Relaxed structures: BaCaGeS4

A uniaxial stress strained BaCaGeS4 along [100]. Positive strain is tensile. Indices refer to the conventional cell of the ordered crystal (P21/m). The atoms and the rest of the lattice relaxed, so that the only stress is the imposed one.

BaCaGeS4 (P21/m), relaxed in PBEsol (GPAW):
{"group": "P2_1/m", "cell": {"a": 6.586, "b": 6.642, "c": 8.316, "beta": 107.67}, "sites": [["Ba", "2e", 0.2408, 0.25, 0.4354], ["Ca", "2e", 0.2686, 0.25, 0.9441], ["Ge", "2e", 0.2775, 0.75, 0.1815], ["S", "2e", 0.0741, 0.75, 0.9181], ["S", "2e", 0.0879, 0.75, 0.362], ["S", "4f", 0.4979, 0.5078, 0.7682]]}

BaCaGeS4 (P21/m), -1% uniaxial strain along [100], relaxed in r2SCAN (VASP):
{"group": "P2_1/m", "cell": {"a": 6.587, "b": 6.769, "c": 8.424, "beta": 107.78}, "sites": [["Ba", "2e", 0.2371, 0.25, 0.4331], ["Ca", "2e", 0.2728, 0.25, 0.9465], ["Ge", "2e", 0.2771, 0.75, 0.1824], ["S", "2e", 0.0767, 0.75, 0.923], ["S", "2e", 0.0867, 0.75, 0.3581], ["S", "4f", 0.4992, 0.0031, 0.2324]]}

BaCaGeS4 (P21/m), -1% uniaxial strain along [100], relaxed in PBEsol (GPAW):
{"group": "P2_1/m", "cell": {"a": 6.52, "b": 6.653, "c": 8.346, "beta": 107.77}, "sites": [["Ba", "2e", 0.2409, 0.25, 0.4347], ["Ca", "2e", 0.27, 0.25, 0.9449], ["Ge", "2e", 0.2787, 0.75, 0.182], ["S", "2e", 0.0749, 0.75, 0.9188], ["S", "2e", 0.0883, 0.75, 0.362], ["S", "4f", 0.4953, 0.508, 0.7677]]}

BaCaGeS4 (P21/m), -2% uniaxial strain along [100], relaxed in r2SCAN (VASP):
{"group": "P2_1/m", "cell": {"a": 6.52, "b": 6.783, "c": 8.456, "beta": 107.88}, "sites": [["Ba", "2e", 0.237, 0.25, 0.4323], ["Ca", "2e", 0.2746, 0.25, 0.9473], ["Ge", "2e", 0.2781, 0.75, 0.183], ["S", "2e", 0.0775, 0.75, 0.9238], ["S", "2e", 0.0869, 0.75, 0.3581], ["S", "4f", 0.4983, 0.5032, 0.7671]]}

BaCaGeS4 (P21/m), -2% uniaxial strain along [100], relaxed in PBEsol (GPAW):
{"group": "P2_1/m", "cell": {"a": 6.454, "b": 6.666, "c": 8.379, "beta": 107.89}, "sites": [["Ba", "2e", 0.2409, 0.25, 0.434], ["Ca", "2e", 0.2716, 0.25, 0.9457], ["Ge", "2e", 0.2798, 0.75, 0.1826], ["S", "2e", 0.0757, 0.75, 0.9196], ["S", "2e", 0.0888, 0.75, 0.3621], ["S", "4f", 0.4927, 0.5081, 0.7672]]}

BaCaGeS4 (P21/m), -3% uniaxial strain along [100], relaxed in r2SCAN (VASP):
{"group": "P2_1/m", "cell": {"a": 6.454, "b": 6.797, "c": 8.491, "beta": 108.03}, "sites": [["Ba", "2e", 0.2369, 0.25, 0.4315], ["Ca", "2e", 0.2765, 0.25, 0.9484], ["Ge", "2e", 0.2793, 0.75, 0.1835], ["S", "2e", 0.0784, 0.75, 0.9246], ["S", "2e", 0.0872, 0.75, 0.3579], ["S", "4f", 0.4957, 0.5034, 0.7664]]}

BaCaGeS4 (P21/m), -3% uniaxial strain along [100], relaxed in PBEsol (GPAW):
{"group": "P2_1/m", "cell": {"a": 6.389, "b": 6.679, "c": 8.416, "beta": 108.07}, "sites": [["Ba", "2e", 0.2409, 0.25, 0.4332], ["Ca", "2e", 0.2735, 0.25, 0.9467], ["Ge", "2e", 0.2812, 0.75, 0.1833], ["S", "2e", 0.0766, 0.75, 0.9205], ["S", "2e", 0.0896, 0.75, 0.3622], ["S", "4f", 0.4899, 0.5083, 0.7665]]}

BaCaGeS4 (P21/m), -3% uniaxial strain along [100], other dimensions held, relaxed in r2SCAN (VASP):
{"group": "P2_1/m", "cell": {"a": 6.454, "b": 6.757, "c": 8.371, "beta": 107.2}, "sites": [["Ba", "2e", 0.239, 0.25, 0.4331], ["Ca", "2e", 0.2728, 0.25, 0.9469], ["Ge", "2e", 0.2794, 0.75, 0.1823], ["S", "2e", 0.0801, 0.75, 0.9219], ["S", "2e", 0.0876, 0.75, 0.3604], ["S", "4f", 0.4962, 0.5041, 0.7678]]}

BaCaGeS4 (P21/m), -3% uniaxial strain along [100], other dimensions held, relaxed in PBEsol (GPAW):
{"group": "P2_1/m", "cell": {"a": 6.388, "b": 6.642, "c": 8.293, "beta": 107.17}, "sites": [["Ba", "2e", 0.2432, 0.25, 0.4349], ["Ca", "2e", 0.2694, 0.25, 0.9453], ["Ge", "2e", 0.2814, 0.75, 0.1817], ["S", "2e", 0.0786, 0.75, 0.9175], ["S", "2e", 0.0899, 0.75, 0.3645], ["S", "4f", 0.4903, 0.509, 0.7682]]}
